Relaxed structures: Pm-3m ThRh3(110) on I-42d CuAlS2(101)

4 cells of ThRh3(110) on 3 of CuAlS2(101), with [1-1-2] along [1-3-1]; the film is strained by +1.1% and −3.4% in the plane and +1.3% along its normal. The learned potential PET-MAD placed the film on the substrate, for up to three pairs of terminations. DFT then relaxed up to 6 Å on each side of the interface, with the rest of the substrate held and the rest of the film rigid, and the same atoms of each slab alone.

The interface (24 Al, 24 Cu, 48 Rh, 48 S and 16 Th atoms), relaxed in r2SCAN+rVV10:
160
Lattice="7.9158 5.8518 0 -7.9158 5.8518 0 0 0 43.2" pbc="T T F"
S -1.652 3.98 7.066
S 3.625 3.98 7.066
S 0.986 9.832 7.066
Cu -0.097 2.683 7.675
Cu -2.736 8.535 7.675
Cu 2.542 8.535 7.675
Cu -5.603 5.254 8.304
Cu -0.326 5.254 8.304
Cu 4.951 5.254 8.304
S 1.429 1.525 8.605
S -1.209 7.377 8.605
S 4.068 7.377 8.605
Al -2.554 3.387 9.008
Al 2.724 3.387 9.008
Al 0.085 9.239 9.008
S -3.888 5.112 9.722
S 1.389 5.112 9.722
S 6.666 5.112 9.722
Al -0.009 1.062 10.303
Al -2.648 6.914 10.303
Al 2.629 6.914 10.303
S -1.331 2.801 10.861
S -3.969 8.653 10.861
S 1.308 8.653 10.861
Cu -5.279 4.571 11.465
Cu -0.001 4.571 11.465
Cu 5.276 4.571 11.465
S -6.631 6.326 12.06
S -1.354 6.326 12.06
S 3.923 6.326 12.06
Cu -2.639 2.234 12.649
Cu 2.639 2.234 12.649
Cu 0 8.086 12.649
S -3.958 4.01 13.268
S 1.319 4.01 13.268
S -1.319 9.862 13.268
Al -2.639 5.755 13.826
Al 2.639 5.755 13.826
Al 0 11.607 13.826
S -1.285 1.663 14.415
S -3.923 7.515 14.415
S 1.354 7.515 14.415
Al 0 3.424 15.004
Al -2.639 9.276 15.004
Al 2.639 9.276 15.004
S -6.597 5.169 15.562
S -1.319 5.169 15.562
S 3.958 5.169 15.562
Cu -5.277 6.945 16.181
Cu 0 6.945 16.181
Cu 5.277 6.945 16.181
S 1.285 2.853 16.77
S -1.354 8.705 16.77
S 3.923 8.705 16.77
Cu -2.639 4.614 17.359
Cu 2.639 4.614 17.359
Cu 0 10.466 17.359
S -3.958 6.39 17.979
S 1.319 6.39 17.979
S 6.597 6.39 17.979
Al 0 2.283 18.537
Al -2.639 8.134 18.537
Al 2.639 8.134 18.537
S -1.285 4.043 19.125
S 3.993 4.043 19.125
S 1.354 9.895 19.125
Al -5.261 5.792 19.709
Al -0.004 5.808 19.698
Al 5.275 5.809 19.721
S 1.353 1.689 20.277
S 3.926 7.54 20.293
S -1.294 7.573 20.256
Cu -2.601 3.418 20.885
Cu 2.681 3.45 20.944
Cu -0.007 9.376 20.931
S -3.959 5.18 21.432
S 1.266 5.215 21.445
S 6.537 5.29 21.494
Cu -2.668 7.005 21.974
Cu 2.473 7.08 22.028
Cu 0.189 1.058 22.167
S -1.216 2.826 22.613
S -3.882 8.776 22.743
S 1.178 8.802 22.81
Al -5.321 4.669 23.188
Al -0.094 4.692 23.184
Al 5.234 4.709 23.325
S -1.31 6.499 23.741
S 3.777 6.434 23.809
S -6.113 6.633 23.815
Al -2.552 2.101 24.289
S -0.905 10.942 24.688
S -3.831 3.982 24.76
S 1.41 4.667 24.846
Al 0.168 8.013 24.839
Al -4.048 7.93 24.923
Rh 2.176 6.655 25.77
Rh -1.978 9.284 25.863
Rh -1.999 6.598 25.971
Rh -5.924 6.405 26.125
Rh 2.21 9.274 26.064
Rh -1.911 3.525 26.179
Rh 6.076 6.575 26.164
Rh 1.997 3.103 26.291
Rh 0.127 7.919 27.306
Th 3.988 5.008 27.39
Th 0.062 5.083 27.382
Th 0.124 10.785 27.449
Rh -0.01 2.064 27.483
Th -3.883 5.04 27.532
Rh -3.844 7.938 27.491
Rh 4.072 7.896 27.472
Rh 2.063 6.477 28.84
Rh -1.874 9.374 28.848
Rh 2.038 3.58 28.948
Rh 6.017 6.39 28.938
Rh -1.885 6.484 28.911
Rh 2.072 9.368 28.924
Rh -1.876 3.57 28.953
Rh -5.859 6.446 28.965
Th 0.08 2.069 30.384
Rh -3.872 5.004 30.436
Rh 0.095 5.019 30.368
Rh 4.028 5.002 30.353
Th -3.863 7.947 30.395
Th 0.093 7.922 30.372
Th 4.046 7.912 30.372
Rh 0.081 10.834 30.392
Rh -1.892 3.539 31.833
Rh 2.066 3.539 31.833
Rh -5.85 6.461 31.833
Rh -1.892 6.461 31.833
Rh 2.066 6.461 31.833
Rh 6.024 6.461 31.833
Rh -1.892 9.391 31.833
Rh 2.066 9.391 31.833
Rh 0.086 2.076 33.319
Th -3.871 5.003 33.303
Th 0.087 5.003 33.303
Th 4.045 5.003 33.303
Rh -3.872 7.928 33.319
Rh 0.086 7.928 33.319
Rh 4.044 7.928 33.319
Th 0.087 10.854 33.303
Rh -1.891 3.497 34.819
Rh 2.067 3.497 34.819
Rh -5.848 6.496 34.823
Rh -1.89 6.496 34.823
Rh 2.068 6.496 34.823
Rh 6.026 6.496 34.823
Rh -1.891 9.348 34.819
Rh 2.067 9.348 34.819
Rh -3.87 4.995 36.102
Rh 0.088 4.995 36.102
Rh 4.046 4.995 36.102
Rh 0.088 10.847 36.102
Th 0.089 2.077 36.164
Th -3.869 7.929 36.164
Th 0.089 7.929 36.164
Th 4.047 7.929 36.164

The strained slab of Pm-3m ThRh3(110) alone (48 Rh and 16 Th atoms), relaxed in r2SCAN+rVV10:
64
Lattice="7.9158 5.8518 0 -7.9158 5.8518 0 0 0 23.04" pbc="T T F"
Rh -1.911 3.425 6.569
Rh 2.05 3.424 6.569
Rh -5.866 6.557 6.568
Rh -1.906 6.557 6.567
Rh 2.047 6.557 6.568
Rh 6.005 6.556 6.568
Rh -1.906 9.274 6.569
Rh 2.047 9.274 6.569
Th -3.888 4.991 7.6
Th 0.07 4.989 7.598
Th 4.028 4.991 7.6
Th 0.07 10.845 7.596
Rh 0.07 2.065 7.849
Rh -3.887 7.917 7.847
Rh 0.07 7.917 7.85
Rh 4.027 7.917 7.85
Rh -1.909 3.586 9.249
Rh 2.049 3.587 9.248
Rh -5.867 6.394 9.248
Rh -1.907 6.395 9.248
Rh 2.047 6.395 9.248
Rh 6.007 6.395 9.248
Rh -1.907 9.439 9.248
Rh 2.047 9.438 9.248
Th 0.07 2.065 10.685
Rh -3.888 4.99 10.67
Rh 0.07 4.99 10.671
Rh 4.028 4.992 10.67
Th -3.888 7.917 10.684
Th 0.07 7.917 10.687
Th 4.027 7.917 10.685
Rh 0.07 10.843 10.671
Rh -1.909 3.53 12.126
Rh 2.049 3.53 12.126
Rh -5.867 6.452 12.125
Rh -1.909 6.452 12.125
Rh 2.049 6.452 12.125
Rh 6.007 6.452 12.125
Rh -1.909 9.382 12.126
Rh 2.049 9.382 12.126
Rh 0.069 2.067 13.612
Th -3.888 4.993 13.595
Th 0.07 4.993 13.595
Th 4.027 4.993 13.595
Rh -3.889 7.919 13.612
Rh 0.069 7.919 13.612
Rh 4.027 7.919 13.612
Th 0.07 10.845 13.595
Rh -1.908 3.487 15.112
Rh 2.05 3.487 15.112
Rh -5.865 6.487 15.115
Rh -1.907 6.487 15.115
Rh 2.051 6.487 15.115
Rh 6.009 6.487 15.115
Rh -1.908 9.339 15.112
Rh 2.05 9.339 15.112
Rh -3.887 4.985 16.394
Rh 0.071 4.985 16.394
Rh 4.029 4.985 16.394
Rh 0.071 10.837 16.394
Th 0.072 2.068 16.456
Th -3.886 7.92 16.456
Th 0.072 7.92 16.456
Th 4.03 7.92 16.456

The interface (24 Al, 24 Cu, 48 Rh, 48 S and 16 Th atoms), relaxed in r2SCAN+rVV10:
160
Lattice="7.9158 5.8518 0 -7.9158 5.8518 0 0 0 43.2" pbc="T T F"
S -1.652 3.98 6.728
S 3.625 3.98 6.728
S 0.986 9.832 6.728
Cu -0.097 2.683 7.338
Cu -2.736 8.535 7.338
Cu 2.542 8.535 7.338
Cu -5.603 5.254 7.966
Cu -0.326 5.254 7.966
Cu 4.951 5.254 7.966
S 1.429 1.525 8.267
S -1.209 7.377 8.267
S 4.068 7.377 8.267
Al -2.554 3.387 8.671
Al 2.724 3.387 8.671
Al 0.085 9.239 8.671
S -3.888 5.112 9.384
S 1.389 5.112 9.384
S 6.666 5.112 9.384
Al -0.009 1.062 9.966
Al -2.648 6.914 9.966
Al 2.629 6.914 9.966
S -1.331 2.801 10.524
S -3.969 8.653 10.524
S 1.308 8.653 10.524
Cu -5.279 4.571 11.127
Cu -0.001 4.571 11.127
Cu 5.276 4.571 11.127
S -6.631 6.326 11.722
S -1.354 6.326 11.722
S 3.923 6.326 11.722
Cu -2.639 2.234 12.311
Cu 2.639 2.234 12.311
Cu 0 8.086 12.311
S -3.958 4.01 12.931
S 1.319 4.01 12.931
S -1.319 9.862 12.931
Al -2.639 5.755 13.489
Al 2.639 5.755 13.489
Al 0 11.607 13.489
S -1.285 1.663 14.077
S -3.923 7.515 14.077
S 1.354 7.515 14.077
Al 0 3.424 14.666
Al -2.639 9.276 14.666
Al 2.639 9.276 14.666
S -6.597 5.169 15.224
S -1.319 5.169 15.224
S 3.958 5.169 15.224
Cu -5.277 6.945 15.844
Cu 0 6.945 15.844
Cu 5.277 6.945 15.844
S 1.285 2.853 16.433
S -1.354 8.705 16.433
S 3.923 8.705 16.433
Cu -2.639 4.614 17.021
Cu 2.639 4.614 17.021
Cu 0 10.466 17.021
S -3.958 6.39 17.641
S 1.319 6.39 17.641
S 6.597 6.39 17.641
Al 0 2.283 18.199
Al -2.639 8.134 18.199
Al 2.639 8.134 18.199
S -1.285 4.043 18.788
S 3.993 4.043 18.788
S 1.354 9.895 18.788
Al -5.278 5.809 19.362
Al 0.009 5.798 19.384
Al 5.272 5.823 19.376
S 1.32 1.684 19.955
S -1.368 7.499 19.956
S 3.936 7.547 19.968
Cu -0.094 9.306 20.453
Cu -2.598 3.432 20.578
Cu 2.628 3.478 20.557
S -4.013 5.192 21.113
S 1.312 5.265 21.142
S 6.61 5.272 21.111
Cu -2.648 6.915 21.795
Cu 2.627 7.051 21.839
Cu 0.175 1.083 21.885
S -1.227 2.837 22.314
S -3.964 8.728 22.326
S 1.14 8.766 22.28
Al -5.459 4.693 22.768
Al 5.216 4.686 22.767
Al 0.045 4.596 22.906
S -1.394 6.197 23.542
S 4.114 6.487 23.534
S -6.42 6.498 23.747
Al -2.358 2.317 24.258
Al 3.041 2.408 24.397
S -4.216 3.81 24.4
Al 0.32 8.504 24.402
S 1.668 4.442 24.476
S -1.619 9.959 24.666
Rh -2.036 4.672 25.306
Rh -1.895 7.624 25.27
Rh 2.154 8.865 25.931
Rh 1.377 2.886 26.227
Rh -0.964 2.328 26.326
Th 4.051 5.57 26.484
Th 0.107 11.483 26.521
Th 0.148 5.744 26.686
Rh -3.89 8.634 26.728
Rh -3.491 2.621 26.82
Th -4.024 5.734 26.774
Rh -0.129 8.702 26.946
Rh 2.145 7.164 28.081
Rh -1.88 4.312 28.171
Rh -1.929 7.164 28.213
Rh 2.126 4.295 28.262
Rh 5.958 6.926 28.302
Rh -5.893 7.134 28.253
Rh -1.952 10.104 28.269
Rh 1.979 10.118 28.282
Th 0.047 2.778 29.617
Rh 0.091 5.691 29.633
Rh 3.981 5.708 29.619
Rh 0.062 11.568 29.611
Rh -3.873 5.68 29.685
Th -3.891 8.606 29.724
Th 4.033 8.629 29.705
Th 0.074 8.588 29.752
Rh -1.914 4.205 31.15
Rh 2.044 4.205 31.15
Rh -5.872 7.131 31.15
Rh -1.914 7.131 31.15
Rh 2.044 7.131 31.15
Rh 6.002 7.131 31.15
Rh -1.914 10.057 31.15
Rh 2.044 10.057 31.15
Rh 0.063 2.743 32.622
Th -3.89 5.66 32.586
Th 0.068 5.66 32.586
Th 4.026 5.66 32.586
Rh -3.895 8.595 32.622
Rh 0.063 8.595 32.622
Rh 4.021 8.595 32.622
Th 0.068 11.512 32.586
Rh -5.872 7.194 33.972
Rh -1.914 7.194 33.972
Rh 2.044 7.194 33.972
Rh 6.002 7.194 33.972
Rh -1.914 4.157 34.1
Rh 2.044 4.157 34.1
Rh -1.914 10.009 34.1
Rh 2.044 10.009 34.1
Rh -3.894 5.72 35.407
Rh 0.064 5.72 35.407
Rh 4.022 5.72 35.407
Rh 0.064 11.571 35.407
Th -3.89 2.913 35.69
Th 0.068 2.913 35.69
Th -3.89 8.765 35.69
Th 0.068 8.765 35.69
Rh -5.87 6.982 36.576
Rh -1.912 6.982 36.576
Rh 2.045 6.982 36.576
Rh 6.003 6.982 36.576

The strained slab of Pm-3m ThRh3(110) alone (48 Rh and 16 Th atoms), relaxed in r2SCAN+rVV10:
64
Lattice="7.9158 5.8518 0 -7.9158 5.8518 0 0 0 25.6" pbc="T T F"
Rh -2.029 4.434 7.236
Rh -1.934 7.393 7.486
Rh 2.354 9.277 7.748
Rh 1.47 3.138 8.044
Rh -0.816 2.307 8.32
Th -3.969 5.692 8.368
Th 0.056 5.66 8.431
Th 4.03 5.604 8.471
Rh 4.507 8.262 8.499
Th 0.125 11.458 8.485
Rh -3.931 8.713 8.614
Rh 0.033 8.683 8.624
Rh 2.108 7.18 9.816
Rh -5.842 7.09 9.9
Rh -1.933 4.221 9.988
Rh -1.918 10.019 9.964
Rh 2.09 4.382 10.108
Rh -1.927 7.058 10.082
Rh 2.01 10.12 10.111
Rh 5.997 6.848 10.188
Th 0.072 2.724 11.399
Rh -3.899 5.641 11.44
Rh 0.07 5.642 11.431
Rh 4 5.654 11.468
Th 0.067 8.544 11.507
Th -3.889 8.564 11.51
Th 4.024 8.575 11.457
Rh 0.099 11.498 11.454
Rh -1.912 4.16 12.943
Rh 2.046 4.16 12.943
Rh -5.87 7.086 12.943
Rh -1.912 7.086 12.943
Rh 2.046 7.086 12.943
Rh 6.004 7.086 12.943
Rh -1.912 10.012 12.943
Rh 2.046 10.012 12.943
Rh 0.065 2.698 14.414
Th -3.888 5.615 14.379
Th 0.07 5.615 14.379
Th 4.027 5.615 14.379
Rh -3.893 8.55 14.414
Rh 0.065 8.55 14.414
Rh 4.023 8.55 14.414
Th 0.07 11.467 14.379
Rh -5.87 7.149 15.765
Rh -1.912 7.149 15.765
Rh 2.046 7.149 15.765
Rh 6.004 7.149 15.765
Rh -1.912 4.112 15.893
Rh 2.046 4.112 15.893
Rh -1.912 9.964 15.893
Rh 2.046 9.964 15.893
Rh -3.892 5.675 17.2
Rh 0.066 5.675 17.2
Rh 4.024 5.674 17.2
Rh 0.066 11.526 17.2
Th 0.07 2.868 17.483
Th -3.888 8.72 17.483
Th 0.07 8.72 17.483
Th 4.028 8.72 17.483
Rh -5.869 6.937 18.369
Rh -1.911 6.937 18.369
Rh 2.047 6.937 18.369
Rh 6.005 6.937 18.369

The interface (24 Al, 24 Cu, 48 Rh, 48 S and 16 Th atoms), relaxed in r2SCAN+rVV10:
160
Lattice="7.9158 5.8518 0 -7.9158 5.8518 0 0 0 43.2" pbc="T T F"
S 1.328 1.626 6.714
S -1.311 7.478 6.714
S 3.966 7.478 6.714
S -3.97 5.178 7.646
S 1.307 5.178 7.646
S 6.584 5.178 7.646
Al -3.052 3.203 7.872
Al 2.225 3.203 7.872
Al -0.414 9.055 7.872
Al 0.011 0.973 8.352
Al -2.628 6.825 8.352
Al 2.65 6.825 8.352
S -1.227 2.791 9.055
S -3.866 8.643 9.055
S 1.412 8.643 9.055
Cu -5.121 4.574 9.514
Cu 0.156 4.574 9.514
Cu 5.434 4.574 9.514
S -6.626 6.269 10.168
S -1.349 6.269 10.168
S 3.929 6.269 10.168
Cu -2.68 2.208 10.718
Cu 2.597 2.208 10.718
Cu -0.042 8.059 10.718
S -3.945 4.004 11.395
S 1.332 4.004 11.395
S -1.307 9.855 11.395
Al -2.639 5.755 11.942
Al 2.639 5.755 11.942
Al 0 11.607 11.942
S -1.285 1.663 12.531
S -3.923 7.515 12.531
S 1.354 7.515 12.531
Al 0 3.424 13.12
Al -2.639 9.276 13.12
Al 2.639 9.276 13.12
S -6.597 5.169 13.678
S -1.319 5.169 13.678
S 3.958 5.169 13.678
Cu -5.277 6.945 14.297
Cu 0 6.945 14.297
Cu 5.277 6.945 14.297
S 1.285 2.853 14.886
S -1.354 8.705 14.886
S 3.923 8.705 14.886
Cu -2.639 4.614 15.475
Cu 2.639 4.614 15.475
Cu 0 10.466 15.475
S -3.958 6.39 16.095
S 1.319 6.39 16.095
S 6.597 6.39 16.095
Al 0 2.283 16.653
Al -2.639 8.134 16.653
Al 2.639 8.134 16.653
S -1.285 4.043 17.241
S 3.993 4.043 17.241
S 1.354 9.895 17.241
Al -5.277 5.803 17.83
Al 0 5.803 17.83
Al 5.277 5.803 17.83
S 1.319 1.696 18.388
S -1.319 7.548 18.388
S 3.958 7.548 18.388
Cu -2.639 3.472 19.008
Cu 2.639 3.472 19.008
Cu 0 9.324 19.008
S 1.309 5.223 19.586
S 6.556 5.228 19.597
S -3.961 5.275 19.578
Cu -0.018 1.147 20.181
Cu -2.612 7.042 20.231
Cu 2.678 6.965 20.22
S 1.352 8.775 20.742
S -1.312 2.943 20.817
S 3.914 2.902 20.819
Al -5.34 4.729 21.267
Al 0.077 4.65 21.396
Al 5.274 4.624 21.363
S -1.095 6.5 21.876
S -6.639 6.427 21.995
S 3.987 6.374 22.018
Al -2.682 2.337 22.507
Al 0.178 8.243 22.596
Al 2.612 2.307 22.652
S -4.012 4.126 22.981
S 1.394 4.133 23.138
S -1.226 9.993 23.085
Cu -2.598 5.767 23.3
Cu -7.667 5.688 24.009
Cu 3.041 5.927 24.144
S -3.58 7.755 24.091
S 1.572 7.805 24.298
S -1.841 1.968 24.541
Cu -5.6 4.228 24.643
Cu 4.856 4.168 24.582
Rh -5.628 6.936 25.029
Cu -2.025 4.164 25.441
Rh 1.766 4.108 25.477
Rh -2.05 6.659 25.599
Rh 6.376 5.63 25.977
Rh -6.989 5.17 26.48
Th 0.061 2.283 26.647
Th 3.824 8.088 26.597
Th -0.146 8.357 26.559
Rh -4.189 5.154 26.695
Rh 3.823 5.34 26.675
Rh -0.111 5.338 26.806
Th -4.048 8.282 26.871
Rh -2.076 3.786 28.091
Rh 1.854 6.782 28.149
Rh -2.05 9.799 28.134
Rh 1.89 3.862 28.236
Rh -2.008 6.84 28.249
Rh 5.832 6.823 28.207
Rh -5.959 6.766 28.306
Rh 1.936 9.535 28.283
Rh -0.077 2.38 29.618
Rh 3.905 8.225 29.608
Rh -0.096 8.257 29.59
Th -0.081 11.158 29.625
Th -3.984 5.271 29.652
Th -0.091 5.296 29.663
Th 3.866 5.329 29.687
Rh -4.012 8.24 29.715
Rh -2.052 3.822 31.125
Rh 1.906 3.822 31.125
Rh -6.01 6.748 31.125
Rh -2.052 6.748 31.125
Rh 1.906 6.748 31.125
Rh 5.864 6.748 31.125
Rh -2.052 9.674 31.125
Rh 1.906 9.674 31.125
Th -0.071 2.35 32.561
Rh -4.033 5.285 32.597
Rh -0.075 5.285 32.597
Rh 3.883 5.285 32.597
Th -4.029 8.202 32.561
Th -0.071 8.202 32.561
Th 3.887 8.202 32.561
Rh -0.075 11.137 32.597
Rh -2.052 3.884 33.947
Rh 1.905 3.885 33.947
Rh -2.052 9.736 33.947
Rh 1.906 9.736 33.947
Rh -6.01 6.699 34.075
Rh -2.052 6.699 34.075
Rh 1.906 6.699 34.075
Rh 5.864 6.699 34.075
Rh -0.074 2.41 35.382
Rh -4.032 8.262 35.382
Rh -0.074 8.262 35.382
Rh 3.884 8.262 35.382
Th -4.028 5.455 35.665
Th -0.071 5.455 35.665
Th 3.887 5.455 35.665
Th -0.07 11.307 35.665
Rh -2.051 3.672 36.551
Rh 1.907 3.672 36.551
Rh -2.051 9.524 36.551
Rh 1.907 9.524 36.551
